Relaxed structures from a DFT study of a Mo vacancy near the interface of h-BN on monolayer MoS2

They can include metastable forms and reference structures, such as a clean host or a free molecule. Learned potentials proposed many of the starting structures, and made any amorphous part.

A periodic cell (B126Mo25N126S52), relaxed in r2SCAN+rVV10:
329
Lattice="11.4384 0 0 0 19.8119 0 0 0 16.3476" pbc="T T T"
S 9.725 0.584 1.519
S 6.649 1.359 1.522
S 3.579 2.116 1.523
S 0.501 2.824 1.523
S 8.85 3.618 1.53
S 5.792 4.42 1.53
S 2.701 5.151 1.518
S 11.061 5.812 1.527
S 8.028 6.716 1.537
S 4.909 7.458 1.505
S 10.093 9.097 1.528
S 7.037 9.776 1.542
S 3.99 10.527 1.501
S 0.899 11.302 1.518
S 9.238 12.099 1.523
S 6.18 12.825 1.515
S 3.11 13.573 1.528
S 0.026 14.342 1.521
S 8.379 15.109 1.52
S 5.308 15.854 1.521
S 2.234 16.606 1.522
S 10.595 17.369 1.523
S 7.516 18.134 1.521
S 4.44 18.89 1.523
S 1.366 19.632 1.52
S 1.429 8.113 2.054
Mo 7.965 0.09 3.081
Mo 4.891 0.851 3.081
Mo 1.824 1.579 3.081
Mo 10.172 2.342 3.081
Mo 7.089 3.128 3.081
Mo 4.02 3.893 3.081
Mo 0.923 4.602 3.081
Mo 9.337 5.387 3.081
Mo 6.249 6.206 3.081
Mo 3.233 6.868 3.08
Mo 8.411 8.538 3.081
Mo 5.266 9.242 3.08
Mo 2.266 10.133 3.08
Mo 10.543 10.817 3.08
Mo 7.484 11.572 3.08
Mo 4.438 12.303 3.08
Mo 1.339 13.073 3.081
Mo 9.697 13.859 3.081
Mo 6.623 14.592 3.081
Mo 3.553 15.346 3.081
Mo 0.474 16.106 3.081
Mo 8.83 16.873 3.081
Mo 5.758 17.626 3.081
Mo 2.682 18.375 3.081
Mo 11.043 19.136 3.081
S 1.427 8.112 4.104
S 9.725 0.584 4.643
S 6.649 1.359 4.64
S 3.579 2.116 4.639
S 0.501 2.824 4.638
S 8.85 3.618 4.631
S 5.792 4.42 4.631
S 2.7 5.151 4.643
S 11.061 5.812 4.635
S 8.028 6.716 4.624
S 10.092 9.097 4.633
S 7.036 9.777 4.619
S 0.899 11.301 4.643
S 9.238 12.099 4.638
S 6.18 12.824 4.646
S 3.111 13.573 4.633
S 0.026 14.342 4.64
S 8.379 15.109 4.641
S 5.308 15.854 4.64
S 2.234 16.606 4.64
S 10.595 17.369 4.639
S 7.516 18.134 4.641
S 4.44 18.89 4.638
S 1.366 19.632 4.642
S 4.909 7.458 4.656
S 3.99 10.527 4.66
B 0.121 1.295 7.938
N 1.484 1.766 7.941
N 10.47 2.238 7.935
B 1.755 3.182 7.946
B 10.743 3.654 7.947
N 4.751 5.54 7.946
N 5.568 9.786 7.94
B 5.841 11.201 7.935
N 7.203 11.672 7.936
N 4.751 12.145 7.936
B 7.475 13.088 7.95
N 11.287 19.691 7.949
B 5.024 0.35 8.039
N 8.835 0.351 7.997
B 2.573 0.822 7.977
N 6.385 0.823 8.038
N 3.934 1.294 8.003
B 9.108 1.766 7.966
B 6.657 2.237 7.993
B 4.207 2.709 7.974
N 8.018 2.709 7.969
N 5.568 3.181 7.971
N 3.117 3.653 7.954
N 0.666 4.126 7.952
B 8.292 4.125 7.96
B 5.841 4.596 7.951
N 9.654 4.597 7.966
B 3.389 5.068 7.957
N 7.203 5.068 7.953
B 0.937 5.541 7.979
N 2.3 6.013 7.974
B 9.927 6.012 7.992
B 7.477 6.484 7.966
N 11.288 6.484 8.013
B 5.024 6.956 7.953
N 8.838 6.955 7.998
B 2.572 7.426 7.97
N 6.386 7.427 7.954
B 0.119 7.898 8.009
N 3.934 7.9 7.962
N 1.482 8.371 7.964
B 9.11 8.37 8.006
B 6.659 8.842 7.955
N 10.471 8.842 8.036
B 4.206 9.315 7.958
N 8.02 9.313 7.978
B 1.754 9.787 7.987
N 3.116 10.258 7.972
B 10.742 10.256 8.014
N 0.665 10.728 8.012
B 8.293 10.728 7.966
N 9.654 11.2 7.99
B 3.389 11.673 7.959
B 0.937 12.143 7.984
N 2.299 12.616 7.964
B 9.925 12.615 7.971
N 11.287 13.087 7.971
B 5.024 13.561 7.954
N 8.836 13.56 7.959
B 2.573 14.032 7.961
N 6.386 14.033 7.962
B 0.121 14.503 7.958
N 3.935 14.504 7.97
N 1.483 14.975 7.957
B 9.108 14.976 7.973
B 6.658 15.448 8.005
N 10.47 15.447 7.96
B 4.208 15.919 8.006
N 8.019 15.919 8.007
B 1.756 16.39 7.971
N 5.569 16.39 8.038
N 3.118 16.861 8.006
B 10.742 16.862 7.968
N 0.666 17.333 7.961
B 8.291 17.334 8.023
N 9.652 17.805 7.992
B 3.391 18.276 8.021
B 0.939 18.748 7.964
N 2.301 19.219 7.988
B 9.925 19.22 7.979
B 7.474 19.691 8.037
B 5.841 17.805 8.06
N 7.202 18.277 8.06
N 4.752 18.748 8.06
N 5.024 0.352 11.255
B 8.837 0.352 11.255
N 2.573 0.824 11.255
B 6.386 0.824 11.255
N 0.122 1.296 11.255
B 3.934 1.296 11.255
B 1.483 1.767 11.255
N 9.109 1.768 11.255
N 6.658 2.239 11.255
B 10.471 2.239 11.255
N 4.207 2.711 11.255
B 8.02 2.711 11.255
N 1.756 3.182 11.255
B 5.569 3.183 11.255
B 3.118 3.654 11.255
N 10.743 3.654 11.255
B 0.666 4.126 11.255
N 8.292 4.126 11.255
N 5.841 4.598 11.255
B 9.654 4.598 11.255
N 3.39 5.069 11.255
B 7.203 5.069 11.255
N 0.939 5.541 11.255
B 4.752 5.541 11.255
B 2.3 6.012 11.255
N 9.926 6.013 11.255
N 7.475 6.484 11.255
B 11.288 6.484 11.255
N 5.024 6.956 11.255
B 8.837 6.956 11.255
N 2.573 7.428 11.255
B 6.386 7.428 11.254
N 0.122 7.9 11.255
B 3.935 7.899 11.255
B 1.483 8.371 11.255
N 9.109 8.371 11.254
N 6.658 8.843 11.254
B 10.471 8.843 11.254
N 4.207 9.315 11.255
B 8.02 9.315 11.254
N 1.756 9.786 11.255
B 5.569 9.786 11.254
B 3.117 10.258 11.255
N 10.743 10.258 11.254
B 0.666 10.73 11.255
N 8.292 10.73 11.254
N 5.841 11.201 11.254
B 9.654 11.202 11.254
N 3.39 11.673 11.254
B 7.203 11.673 11.254
N 0.939 12.145 11.255
B 4.752 12.145 11.254
B 2.3 12.617 11.254
N 9.926 12.617 11.254
N 7.475 13.088 11.254
B 11.288 13.088 11.254
N 5.024 13.56 11.254
B 8.837 13.56 11.254
N 2.573 14.032 11.254
B 6.386 14.032 11.254
N 0.122 14.504 11.255
B 3.935 14.504 11.254
B 1.483 14.975 11.255
N 9.109 14.975 11.255
N 6.658 15.447 11.255
B 10.471 15.447 11.255
N 4.207 15.919 11.255
B 8.02 15.919 11.255
N 1.756 16.39 11.255
B 5.569 16.39 11.255
B 3.117 16.862 11.255
N 10.743 16.862 11.255
B 0.666 17.334 11.255
N 8.292 17.334 11.255
N 5.841 17.805 11.255
B 9.654 17.805 11.255
N 3.39 18.277 11.255
B 7.203 18.277 11.255
N 0.939 18.749 11.255
B 4.751 18.749 11.255
B 2.3 19.221 11.255
N 9.926 19.221 11.255
N 7.475 19.693 11.255
B 11.288 19.692 11.255
B 5.84 17.805 14.449
N 7.202 18.277 14.449
N 4.751 18.748 14.449
B 5.023 0.351 14.471
N 8.835 0.351 14.512
B 2.573 0.822 14.532
N 6.384 0.823 14.471
N 3.934 1.294 14.507
B 9.108 1.766 14.543
B 6.657 2.237 14.516
B 4.206 2.709 14.535
N 8.018 2.709 14.54
N 5.568 3.181 14.538
B 8.292 4.125 14.55
N 9.653 4.597 14.543
B 0.937 5.541 14.531
N 2.299 6.013 14.535
B 9.926 6.012 14.517
B 7.476 6.484 14.543
N 11.288 6.484 14.496
N 8.837 6.955 14.511
B 2.572 7.427 14.54
B 0.119 7.898 14.501
N 3.933 7.9 14.547
N 1.482 8.371 14.545
B 9.11 8.37 14.503
N 10.471 8.842 14.473
N 8.02 9.313 14.531
B 1.754 9.787 14.523
N 3.116 10.258 14.537
B 10.742 10.256 14.495
N 0.665 10.729 14.497
B 8.292 10.728 14.543
N 9.653 11.2 14.519
B 0.937 12.144 14.525
N 2.299 12.616 14.545
B 9.925 12.615 14.537
N 11.287 13.087 14.538
B 2.572 14.032 14.548
N 6.385 14.033 14.546
N 3.934 14.504 14.539
B 9.108 14.976 14.536
B 6.657 15.448 14.504
N 10.47 15.447 14.549
B 4.207 15.919 14.503
N 8.019 15.919 14.502
B 1.756 16.39 14.537
N 5.569 16.391 14.471
N 3.118 16.862 14.503
B 10.742 16.862 14.541
N 0.666 17.333 14.548
B 8.29 17.334 14.486
N 9.652 17.805 14.517
B 3.39 18.276 14.488
B 0.939 18.748 14.546
N 2.301 19.219 14.521
B 9.924 19.22 14.53
B 7.473 19.692 14.473
B 0.121 1.295 14.571
N 1.483 1.766 14.569
N 10.469 2.238 14.574
B 1.755 3.182 14.563
N 3.117 3.653 14.555
B 10.742 3.654 14.562
N 0.666 4.126 14.557
B 5.841 4.596 14.558
B 3.389 5.069 14.552
N 7.202 5.069 14.556
N 4.75 5.541 14.563
B 5.024 6.956 14.557
N 6.386 7.427 14.555
B 6.659 8.842 14.553
B 4.206 9.315 14.55
N 5.567 9.786 14.569
B 5.841 11.201 14.574
B 3.389 11.673 14.55
N 7.203 11.673 14.573
N 4.75 12.145 14.573
B 7.475 13.088 14.559
B 5.024 13.561 14.554
N 8.836 13.56 14.55
B 0.121 14.503 14.551
N 1.483 14.975 14.552
N 11.287 19.691 14.56

A periodic cell (B126Mo25N126S52), relaxed in r2SCAN+rVV10:
329
Lattice="11.4384 0 0 0 19.8119 0 0 0 16.3476" pbc="T T T"
S 9.913 0.687 1.518
S 6.823 1.453 1.52
S 3.748 2.244 1.525
S 0.665 2.957 1.528
S 8.997 3.7 1.524
S 5.933 4.514 1.522
S 2.839 5.32 1.54
S 11.181 5.932 1.524
S 8.164 6.79 1.518
S 5.116 7.587 1.537
S 2.113 8.405 1.528
S 7.321 9.87 1.495
S 4.272 10.664 1.519
S 1.171 11.403 1.516
S 9.519 12.156 1.498
S 6.463 12.91 1.531
S 3.362 13.681 1.52
S 0.266 14.439 1.528
S 8.627 15.201 1.518
S 5.545 15.953 1.523
S 2.456 16.714 1.523
S 10.812 17.473 1.521
S 7.728 18.232 1.522
S 4.641 18.998 1.523
S 1.56 19.751 1.522
S 10.675 8.818 2.055
Mo 8.156 0.192 3.08
Mo 5.068 0.962 3.08
Mo 1.997 1.708 3.08
Mo 10.338 2.449 3.08
Mo 7.24 3.221 3.08
Mo 4.172 4.028 3.08
Mo 1.063 4.748 3.079
Mo 9.47 5.469 3.08
Mo 6.414 6.282 3.08
Mo 3.338 7.126 3.08
Mo 8.502 8.561 3.08
Mo 5.57 9.384 3.08
Mo 2.525 10.14 3.08
Mo 10.858 11.002 3.08
Mo 7.791 11.619 3.08
Mo 4.697 12.426 3.08
Mo 1.606 13.173 3.08
Mo 9.938 13.933 3.08
Mo 6.88 14.695 3.08
Mo 3.787 15.451 3.08
Mo 0.698 16.212 3.08
Mo 9.055 16.969 3.08
Mo 5.97 17.73 3.08
Mo 2.885 18.488 3.08
Mo 11.24 19.244 3.08
S 10.674 8.819 4.106
S 9.913 0.687 4.642
S 6.823 1.453 4.639
S 3.748 2.244 4.635
S 0.665 2.957 4.631
S 8.997 3.7 4.636
S 5.933 4.514 4.637
S 2.839 5.32 4.619
S 11.181 5.932 4.635
S 8.164 6.789 4.642
S 5.115 7.587 4.623
S 2.112 8.405 4.631
S 4.272 10.664 4.641
S 1.171 11.403 4.643
S 6.462 12.91 4.629
S 3.362 13.681 4.639
S 0.266 14.439 4.632
S 8.627 15.201 4.642
S 5.545 15.953 4.637
S 2.456 16.714 4.637
S 10.812 17.473 4.639
S 7.728 18.232 4.638
S 4.641 18.998 4.637
S 1.56 19.751 4.638
S 7.321 9.87 4.665
S 9.519 12.156 4.661
B 0.056 1.264 7.934
N 1.418 1.735 7.944
B 9.043 1.736 7.947
N 10.405 2.208 7.93
B 4.14 9.282 7.948
N 5.503 9.754 7.936
B 5.775 11.17 7.937
B 3.324 11.641 7.945
N 7.137 11.641 7.946
N 4.686 12.114 7.937
N 11.222 19.66 7.938
B 4.957 0.32 8.027
N 8.769 0.32 7.962
B 2.507 0.791 7.98
N 6.319 0.791 8.011
N 3.868 1.263 7.996
B 6.591 2.206 7.974
B 4.141 2.678 7.966
N 7.953 2.679 7.956
N 5.502 3.15 7.96
B 1.69 3.151 7.954
N 3.052 3.623 7.954
B 10.678 3.624 7.958
N 0.601 4.095 7.97
B 8.227 4.094 7.966
B 5.775 4.566 7.953
N 9.589 4.566 7.982
B 3.323 5.038 7.961
N 7.138 5.037 7.966
B 0.873 5.51 7.998
N 4.686 5.509 7.95
N 2.234 5.982 7.99
B 9.862 5.981 8.008
B 7.41 6.452 7.981
N 11.222 6.453 8.03
B 4.957 6.924 7.956
N 8.772 6.924 8.009
B 2.506 7.396 7.988
N 6.321 7.396 7.963
B 0.058 7.866 8.007
N 3.868 7.868 7.964
N 1.417 8.34 8.012
B 9.043 8.338 7.989
B 6.592 8.81 7.961
N 10.405 8.811 7.967
N 7.954 9.282 7.979
B 1.69 9.753 7.981
N 3.051 10.226 7.952
B 10.678 10.227 7.976
N 0.6 10.697 7.979
B 8.226 10.697 7.967
N 9.588 11.169 7.973
B 0.873 12.113 7.96
N 2.234 12.585 7.953
B 9.86 12.585 7.96
B 7.409 13.058 7.959
N 11.222 13.056 7.951
B 4.958 13.53 7.971
N 8.77 13.529 7.958
B 2.508 14.001 7.972
N 6.32 14.002 7.98
B 0.056 14.472 7.954
N 3.869 14.473 7.996
N 1.418 14.944 7.971
B 9.042 14.945 7.968
B 6.591 15.417 8.015
N 10.405 15.416 7.954
B 4.142 15.888 8.034
N 7.953 15.888 8.001
B 1.691 16.359 7.993
N 3.052 16.83 8.037
B 10.677 16.831 7.962
N 0.601 17.302 7.972
B 8.225 17.303 8.004
N 9.587 17.774 7.969
B 3.325 18.245 8.039
N 7.136 18.246 8.037
B 0.874 18.717 7.969
N 2.235 19.188 8.001
B 9.859 19.189 7.955
B 7.408 19.66 8.006
N 5.503 16.359 8.055
B 5.775 17.774 8.059
N 4.685 18.717 8.063
N 4.958 0.32 11.254
B 8.77 0.32 11.254
N 2.506 0.792 11.254
B 6.319 0.792 11.254
N 0.055 1.264 11.254
B 3.868 1.264 11.254
B 1.417 1.735 11.254
N 9.043 1.735 11.254
N 6.592 2.207 11.254
B 10.405 2.207 11.254
N 4.141 2.679 11.254
B 7.953 2.679 11.254
N 1.69 3.15 11.254
B 5.502 3.151 11.254
B 3.051 3.622 11.254
N 10.677 3.622 11.254
B 0.6 4.094 11.254
N 8.226 4.094 11.254
N 5.775 4.566 11.253
B 9.588 4.566 11.254
N 3.324 5.037 11.253
B 7.136 5.037 11.253
N 0.873 5.509 11.253
B 4.685 5.509 11.253
B 2.234 5.981 11.253
N 9.86 5.981 11.253
N 7.409 6.452 11.253
B 11.222 6.452 11.253
N 4.958 6.924 11.253
B 8.771 6.924 11.253
N 2.507 7.396 11.253
B 6.319 7.396 11.253
N 0.055 7.868 11.253
B 3.868 7.867 11.253
B 1.417 8.339 11.253
N 9.043 8.339 11.253
N 6.592 8.811 11.253
B 10.405 8.811 11.253
N 4.141 9.283 11.253
B 7.953 9.283 11.253
N 1.69 9.755 11.253
B 5.502 9.754 11.253
B 3.051 10.226 11.253
N 10.677 10.226 11.253
B 0.601 10.698 11.253
N 8.226 10.698 11.253
N 5.775 11.169 11.253
B 9.588 11.169 11.253
N 3.324 11.641 11.253
B 7.136 11.641 11.253
N 0.873 12.113 11.253
B 4.685 12.113 11.253
B 2.234 12.585 11.253
N 9.86 12.585 11.253
N 7.409 13.056 11.253
B 11.222 13.056 11.253
N 4.958 13.528 11.253
B 8.771 13.528 11.253
N 2.506 14 11.253
B 6.319 14 11.253
N 0.055 14.471 11.254
B 3.868 14.472 11.253
B 1.417 14.943 11.254
N 9.043 14.943 11.254
N 6.592 15.415 11.254
B 10.405 15.415 11.254
N 4.141 15.887 11.254
B 7.954 15.887 11.254
N 1.689 16.358 11.254
B 5.502 16.358 11.254
B 3.051 16.83 11.254
N 10.677 16.83 11.254
B 0.6 17.302 11.254
N 8.226 17.302 11.254
N 5.775 17.773 11.254
B 9.587 17.774 11.254
N 3.323 18.245 11.254
B 7.136 18.245 11.254
N 0.872 18.717 11.254
B 4.685 18.717 11.254
B 2.234 19.189 11.254
N 9.86 19.189 11.254
N 7.409 19.661 11.254
B 11.222 19.66 11.254
B 5.774 17.774 14.449
N 4.685 18.716 14.445
B 4.957 0.319 14.481
N 8.769 0.32 14.546
B 2.507 0.791 14.528
N 6.318 0.791 14.497
N 3.868 1.262 14.512
B 6.591 2.206 14.534
B 4.14 2.678 14.541
N 5.502 3.15 14.547
B 10.678 3.623 14.549
N 0.601 4.095 14.537
B 8.227 4.094 14.541
N 9.588 4.566 14.525
B 3.323 5.038 14.545
N 7.137 5.037 14.54
B 0.872 5.51 14.509
N 2.234 5.981 14.516
B 9.862 5.98 14.499
B 7.41 6.452 14.525
N 11.222 6.453 14.477
N 8.772 6.924 14.497
B 2.506 7.396 14.518
N 6.321 7.395 14.543
B 0.057 7.865 14.499
N 3.868 7.867 14.542
N 1.417 8.339 14.495
B 9.042 8.337 14.517
B 6.592 8.81 14.545
N 10.405 8.81 14.539
N 7.954 9.282 14.527
B 1.689 9.753 14.526
B 10.677 10.226 14.53
N 0.6 10.697 14.527
B 8.226 10.697 14.539
N 9.587 11.169 14.534
B 0.873 12.112 14.546
B 9.859 12.585 14.547
B 7.408 13.057 14.547
B 4.958 13.529 14.536
N 8.77 13.529 14.549
B 2.507 14.001 14.535
N 6.319 14.001 14.527
N 3.869 14.473 14.511
N 1.418 14.944 14.536
B 9.042 14.945 14.539
B 6.591 15.416 14.492
B 4.141 15.887 14.473
N 7.953 15.888 14.506
B 1.691 16.359 14.514
N 5.502 16.359 14.453
N 3.052 16.83 14.471
B 10.677 16.831 14.546
N 0.601 17.301 14.536
B 8.225 17.303 14.504
N 9.586 17.774 14.539
B 3.324 18.245 14.469
N 7.136 18.245 14.47
B 0.873 18.717 14.539
N 2.235 19.188 14.508
B 7.408 19.66 14.502
B 0.056 1.264 14.573
N 1.418 1.734 14.563
B 9.042 1.735 14.561
N 10.405 2.207 14.577
N 7.953 2.678 14.551
B 1.689 3.151 14.554
N 3.051 3.622 14.553
B 5.775 4.565 14.553
N 4.685 5.509 14.556
B 4.957 6.924 14.55
B 4.139 9.282 14.558
N 5.503 9.754 14.569
N 3.05 10.226 14.554
B 5.774 11.169 14.569
B 3.323 11.641 14.561
N 7.137 11.641 14.56
N 4.685 12.114 14.569
N 2.234 12.585 14.554
N 11.221 13.056 14.556
B 0.056 14.472 14.553
N 10.404 15.415 14.553
B 9.859 19.189 14.554
N 11.222 19.66 14.57

A periodic cell (B126Mo25N126S52, charge +1, net moment 1 μB), relaxed in r2SCAN+rVV10:
329
Lattice="11.4384 0 0 0 19.8119 0 0 0 16.3476" pbc="T T T"
S 1.356 0.469 1.52
S 9.711 1.223 1.516
S 6.626 1.991 1.518
S 3.552 2.767 1.523
S 0.469 3.507 1.519
S 8.819 4.253 1.51
S 5.742 5.044 1.517
S 11.03 6.565 1.547
S 7.973 7.332 1.503
S 4.897 8.098 1.536
S 10.09 9.639 1.498
S 7.053 10.406 1.514
S 4.016 11.154 1.542
S 0.912 11.858 1.548
S 9.27 12.673 1.522
S 6.192 13.441 1.522
S 3.105 14.184 1.529
S 0.045 14.941 1.522
S 8.396 15.72 1.52
S 5.308 16.479 1.524
S 2.234 17.236 1.522
S 10.6 17.995 1.52
S 7.513 18.762 1.519
S 4.431 19.525 1.521
S 2.657 5.842 1.551
S 1.843 8.871 1.561
Mo 8.4 9.142 3.041
Mo 7.952 0.725 3.075
Mo 4.869 1.491 3.078
Mo 1.797 2.246 3.078
Mo 10.147 2.999 3.073
Mo 7.059 3.771 3.073
Mo 3.985 4.548 3.085
Mo 0.887 5.287 3.084
Mo 9.282 6.028 3.058
Mo 6.223 6.817 3.071
Mo 3.144 7.628 3.122
Mo 5.334 9.876 3.091
Mo 2.275 10.598 3.097
Mo 10.559 11.373 3.092
Mo 7.511 12.171 3.078
Mo 4.442 12.935 3.089
Mo 1.351 13.661 3.086
Mo 9.719 14.453 3.075
Mo 6.636 15.213 3.08
Mo 3.549 15.967 3.082
Mo 0.479 16.724 3.079
Mo 8.837 17.495 3.077
Mo 5.752 18.256 3.078
Mo 2.673 19.014 3.079
Mo 11.035 19.773 3.077
S 1.354 0.469 4.635
S 9.71 1.226 4.634
S 6.629 1.994 4.632
S 3.552 2.76 4.638
S 0.462 3.502 4.635
S 8.824 4.267 4.626
S 5.755 5.047 4.636
S 2.658 5.822 4.646
S 11.026 6.6 4.561
S 7.995 7.34 4.609
S 4.94 8.089 4.647
S 10.167 9.616 4.582
S 7.095 10.389 4.634
S 4.029 11.156 4.647
S 0.913 11.865 4.638
S 9.266 12.682 4.632
S 6.2 13.441 4.643
S 3.106 14.189 4.644
S 0.038 14.945 4.638
S 8.399 15.721 4.635
S 5.311 16.481 4.637
S 2.232 17.239 4.638
S 10.598 17.997 4.634
S 7.515 18.764 4.634
S 4.432 19.526 4.635
S 1.937 8.87 4.702
B 2.575 0.633 7.949
B 6.66 2.048 7.949
N 8.023 2.52 7.947
N 7.205 4.878 7.945
B 7.478 6.293 7.943
N 6.388 7.237 7.924
B 9.113 8.18 7.948
B 6.66 8.652 7.922
N 8.023 9.124 7.918
N 5.571 9.596 7.926
B 8.295 10.54 7.938
N 9.656 11.011 7.939
N 11.29 12.898 7.949
N 0.669 17.143 7.934
B 0.941 18.558 7.93
N 2.304 19.03 7.93
N 11.29 19.502 7.928
B 5.026 0.16 7.964
N 8.839 0.161 7.954
N 6.388 0.632 7.956
B 0.125 1.105 7.954
N 3.937 1.105 7.953
N 1.486 1.578 7.964
B 9.112 1.576 7.955
N 10.474 2.049 7.966
B 4.209 2.521 7.971
B 1.759 2.992 8.006
N 5.571 2.992 7.953
N 3.12 3.464 8.005
B 10.747 3.464 7.999
N 0.669 3.936 8.028
B 8.295 3.935 7.961
B 5.843 4.407 7.959
N 9.657 4.407 7.987
B 3.391 4.879 8.017
B 0.942 5.35 8.037
N 4.753 5.351 7.979
N 2.303 5.822 8.043
B 9.929 5.821 7.989
N 11.291 6.293 8.014
B 5.025 6.765 7.961
N 8.84 6.764 7.955
B 2.574 7.237 8.017
B 0.124 7.709 8.004
N 3.936 7.709 7.974
N 1.485 8.18 8.016
N 10.473 8.651 7.969
B 4.208 9.124 7.956
B 1.758 9.595 7.979
N 3.12 10.068 7.966
B 10.746 10.067 7.953
N 0.669 10.538 7.957
B 5.844 11.012 7.956
B 3.393 11.483 7.967
N 7.206 11.484 7.959
B 0.941 11.954 7.951
N 4.755 11.955 7.977
N 2.303 12.426 7.956
B 9.928 12.427 7.962
B 7.477 12.899 8.006
B 5.028 13.37 8.016
N 8.839 13.371 7.999
B 2.576 13.842 7.974
N 6.389 13.842 8.043
B 0.124 14.314 7.961
N 3.938 14.313 8.01
N 1.486 14.785 7.956
B 9.111 14.786 8.015
N 10.472 15.257 7.98
B 4.211 15.728 8.018
N 8.022 15.728 8.048
B 1.759 16.2 7.956
N 3.121 16.67 7.976
B 10.745 16.672 7.965
B 8.294 17.143 8.02
B 5.844 17.614 8.022
N 9.655 17.614 7.977
B 3.393 18.086 7.965
N 7.205 18.086 8.015
N 4.755 18.557 7.983
B 9.928 19.029 7.953
B 7.477 19.5 7.976
B 6.661 15.257 8.057
N 5.571 16.199 8.05
N 9.11 1.575 11.25
B 10.472 2.046 11.25
B 8.021 2.518 11.25
N 8.293 3.933 11.249
B 9.655 4.405 11.25
N 5.025 0.16 11.252
B 8.838 0.159 11.25
N 2.574 0.631 11.252
B 6.387 0.631 11.251
N 0.123 1.103 11.251
B 3.936 1.103 11.252
B 1.485 1.574 11.251
N 6.659 2.046 11.25
N 4.208 2.518 11.252
N 1.757 2.99 11.252
B 5.57 2.99 11.251
B 3.119 3.461 11.253
N 10.744 3.461 11.25
B 0.668 3.933 11.252
N 5.842 4.405 11.251
N 3.391 4.877 11.254
B 7.204 4.877 11.25
N 0.94 5.348 11.253
B 4.753 5.348 11.254
B 2.302 5.82 11.255
N 9.927 5.82 11.251
N 7.476 6.292 11.251
B 11.289 6.292 11.253
N 5.025 6.764 11.255
B 8.838 6.763 11.251
N 2.574 7.235 11.258
B 6.387 7.235 11.253
N 0.123 7.707 11.255
B 3.936 7.707 11.257
B 1.485 8.179 11.257
N 9.11 8.179 11.252
N 6.659 8.65 11.254
B 10.472 8.65 11.253
N 4.208 9.122 11.259
B 8.021 9.122 11.252
N 1.757 9.594 11.259
B 5.57 9.594 11.256
B 3.119 10.066 11.26
N 10.745 10.065 11.254
B 0.668 10.537 11.257
N 8.293 10.537 11.253
N 5.842 11.009 11.257
B 9.655 11.009 11.254
N 3.391 11.481 11.26
B 7.204 11.481 11.254
N 0.94 11.952 11.258
B 4.753 11.953 11.258
B 2.302 12.424 11.259
N 9.928 12.424 11.254
N 7.476 12.895 11.254
B 11.289 12.896 11.255
N 5.025 13.367 11.257
B 8.838 13.367 11.254
N 2.574 13.839 11.258
B 6.387 13.839 11.255
N 0.123 14.311 11.255
B 3.936 14.311 11.257
B 1.485 14.783 11.256
N 9.111 14.782 11.253
N 6.659 15.254 11.254
B 10.472 15.254 11.254
N 4.208 15.726 11.255
B 8.021 15.726 11.253
N 1.757 16.198 11.255
B 5.57 16.198 11.254
B 3.119 16.669 11.254
N 10.745 16.669 11.253
B 0.668 17.141 11.253
N 8.294 17.141 11.252
N 5.842 17.613 11.253
B 9.655 17.613 11.252
N 3.391 18.085 11.253
B 7.204 18.085 11.252
N 0.94 18.556 11.252
B 4.753 18.556 11.252
B 2.302 19.028 11.252
N 9.928 19.028 11.251
N 7.476 19.5 11.251
B 11.289 19.5 11.251
B 5.023 0.157 14.539
N 8.836 0.157 14.546
N 6.385 0.629 14.544
B 0.122 1.101 14.547
N 1.484 1.574 14.539
B 9.109 1.572 14.543
B 6.657 2.044 14.55
N 10.471 2.045 14.532
B 4.206 2.517 14.532
N 8.02 2.516 14.55
B 1.756 2.988 14.498
N 5.568 2.988 14.548
N 3.117 3.461 14.5
B 10.744 3.46 14.5
N 0.666 3.932 14.475
B 8.292 3.931 14.535
B 5.84 4.403 14.542
N 9.654 4.403 14.508
B 3.389 4.875 14.494
B 0.939 5.346 14.471
N 4.75 5.347 14.527
N 2.3 5.818 14.474
B 9.926 5.818 14.506
N 11.288 6.289 14.489
B 5.022 6.761 14.548
N 8.837 6.761 14.538
B 2.571 7.233 14.505
B 0.122 7.706 14.506
N 3.933 7.705 14.544
N 1.482 8.176 14.511
B 9.11 8.176 14.548
N 10.47 8.648 14.532
B 1.755 9.591 14.548
N 7.203 11.48 14.546
N 4.752 11.951 14.544
B 9.925 12.424 14.541
B 7.475 12.896 14.5
B 5.025 13.367 14.5
N 8.836 13.367 14.505
B 2.574 13.838 14.543
N 6.386 13.838 14.467
B 0.121 14.31 14.55
N 3.935 14.309 14.505
B 9.108 14.782 14.491
B 6.658 15.253 14.451
N 10.47 15.253 14.527
B 4.208 15.724 14.493
N 8.019 15.725 14.457
N 5.569 16.195 14.458
N 3.118 16.667 14.533
B 10.742 16.668 14.541
B 8.291 17.139 14.484
B 5.841 17.61 14.483
N 9.652 17.611 14.527
B 3.39 18.082 14.541
N 7.202 18.082 14.488
N 4.752 18.553 14.521
B 9.925 19.026 14.549
B 7.474 19.497 14.525
B 2.573 0.629 14.554
N 3.934 1.101 14.55
N 7.203 4.875 14.552
B 7.475 6.29 14.554
N 6.385 7.233 14.579
B 6.657 8.649 14.583
B 4.205 9.12 14.567
N 8.02 9.12 14.581
N 5.568 9.592 14.588
N 3.117 10.064 14.567
B 10.743 10.063 14.552
N 0.666 10.535 14.562
B 8.292 10.536 14.561
B 5.841 11.008 14.558
N 9.653 11.008 14.558
B 3.39 11.479 14.56
B 0.938 11.95 14.567
N 2.301 12.422 14.567
N 11.287 12.895 14.563
N 1.484 14.781 14.557
B 1.756 16.196 14.553
N 0.666 17.139 14.573
B 0.939 18.554 14.575
N 2.301 19.026 14.574
N 11.287 19.498 14.574
